Crystal record: Cs4HFI2 (Cmmm)

Cs4HFI2 was built from Cs2FI (P4/mbm; itself a randomly generated crystal) by replacing 50% of the F by H in an ordered pattern.

We optimised the atoms and lattice with plane-wave PBE in GPAW, keeping the symmetry. We then ran G0W0@PBE (VASP) and SCAN (VASP) on the result. For comparison we relaxed it with the machine-learned potential PET-MAD-S 1.6+D3(BJ).

Computing times, on virtual CPUs of a shared server
Method | k-points | One run
PBE (GPAW) | 3×3×6 | 3.3 min on 2 CPUs
SCAN (VASP) | 3×3×6 | not given
HSE06 (VASP) | 2×2×3 | not given
G0W0@PBE (VASP) | 1×1×3 | not given
PET-MAD-S 1.6+D3(BJ) | n/a | under 1 s on 1 CPU
One run is the wall time to compute the 8-atom cell from scratch, at fixed geometry with those k-points, plus any analysis of its bands, orbitals and charges, which differs between methods.

The G0W0@PBE gap is rough, as its k-mesh is coarse. Spin-orbit coupling is left out of the properties listed below, though the crystal holds I. The formation energy's elemental references include the I2 molecule.

The crystal is orthorhombic (Cmmm). Its primitive cell in fractional coordinates:
a, b, c = 9.018, 9.018, 4.323 Å; α, β, γ = 90°, 90°, 87.57°
H 0.5 0 0
F 0 0.5 0
I 0 0 0
I 0.5 0.5 0
Cs 0.665 0.165 0.5
Cs 0.1604 0.3396 0.5
Cs 0.8396 0.6604 0.5
Cs 0.335 0.835 0.5

At 0 K, PBE finds a vibration that is very soft or unstable.

Property | Method and value
Band gap (eV) | PBE gives 2.92, G0W0@PBE gives 4.90, SCAN gives 3.36
Formation energy (eV/atom) | PBE gives −1.470, PET-MAD-S 1.6+D3(BJ) gives −1.731
Volume per atom (Å³) | PBE gives 43.91, PET-MAD-S 1.6+D3(BJ) gives 40.57
Bulk modulus (GPa) | PBE gives 9, PET-MAD-S 1.6+D3(BJ) gives 12
Harmonic-mean electron mass (m_e) | PBE gives 0.621, SCAN gives 0.657
Shear modulus (GPa) | PBE gives 5, PET-MAD-S 1.6+D3(BJ) gives 7

In PBE the gap is indirect; the valence edge is mainly H s.